Relaxed point defects in Ti2W7N10 (I4/mmm)

Each is one defect in a periodic cell, named by the atoms that it adds and removes. Nearby atoms may have rearranged, and its site needn't be the most stable one. Unless it was free, the lattice is the bulk crystal's, which may come from another functional.

One N vacancy (N49Ti10W35), relaxed in r2SCAN:
94
Lattice="4.115 8.23 0 8.23 -4.115 0 2.0575 6.1725 -12.3565" pbc="T T T"
N 10.287 4.113 -12.354
N 4.113 6.173 -12.354
W 8.235 2.059 -10.284
N 4.113 4.117 -10.327
W 6.173 4.115 -10.296
N 8.232 4.113 -10.328
W 10.289 4.11 -10.285
W 4.109 6.17 -10.284
W 8.235 6.172 -10.296
W 12.345 6.172 -10.295
N 4.113 8.228 -10.328
W 6.172 8.226 -10.296
N 8.23 8.23 -10.332
W 10.288 8.234 -10.296
N 12.347 8.231 -10.327
W 8.226 10.288 -10.296
W 6.171 12.35 -10.284
W 6.186 2.057 -8.365
W 6.159 6.174 -8.365
W 10.287 6.158 -8.365
W 6.173 10.301 -8.365
N 8.237 2.056 -8.251
W 10.287 2.058 -8.283
N 6.172 4.115 -8.268
N 8.223 6.173 -8.27
N 12.345 6.172 -8.268
N 6.173 8.236 -8.269
N 10.287 8.224 -8.27
N 8.236 10.287 -8.27
N 2.06 4.123 -8.25
N 10.286 4.108 -8.249
N 4.107 6.174 -8.249
N 6.186 2.05 -6.269
N 6.159 6.18 -6.268
N 10.28 6.159 -6.268
N 6.18 10.301 -6.269
Ti 4.143 2.058 -6.194
Ti 6.173 4.115 -6.193
Ti 8.202 6.172 -6.195
Ti 12.345 6.173 -6.191
Ti 10.287 8.202 -6.195
Ti 6.173 8.258 -6.194
N 8.245 0.016 -6.102
Ti 8.136 2.054 -6.141
Ti 2.061 4.021 -6.14
N 4.099 4.131 -6.102
N 8.246 4.1 -6.102
Ti 10.284 4.209 -6.14
Ti 4.209 6.175 -6.139
N 4.099 8.214 -6.1
N 8.23 8.23 -6.104
N 6.172 -0.007 -4.1
N 4.122 2.057 -4.1
N 8.237 2.056 -4.108
N 2.058 4.123 -4.108
N 6.173 4.115 -4.098
N 10.287 4.107 -4.106
N 4.108 6.173 -4.106
N 8.222 6.172 -4.1
N 12.345 6.172 -4.096
N 6.173 8.237 -4.098
W 8.218 -0.009 -4.002
W 4.124 4.103 -4.002
W 8.221 4.126 -4.002
W 4.127 8.239 -4.001
W 8.23 8.23 -3.999
W 8.229 -2.057 -2.056
W 6.172 -0.001 -2.062
W 4.116 2.058 -2.062
W 8.228 2.056 -2.065
W 2.058 4.114 -2.065
W 6.173 4.115 -2.059
W 10.286 4.116 -2.063
W 4.117 6.171 -2.063
W 8.23 6.172 -2.062
W 6.174 8.231 -2.059
N 2.058 2.059 -2.031
N 6.174 2.057 -2.032
N 10.288 2.057 -2.047
N 6.171 6.174 -2.031
N 10.287 6.17 -2.031
W 4.109 0.002 0
N 6.171 -0.001 -0.004
W 8.228 -0.004 0
N 4.115 2.059 -0.004
N 8.232 2.056 -0.007
N 2.057 4.117 -0.006
W 4.116 4.121 0
N 6.174 4.115 -0.004
W 8.237 4.113 0
N 10.289 4.112 -0.001
N 4.113 6.174 -0.001
N 8.229 6.172 -0.003
W 4.115 8.228 0
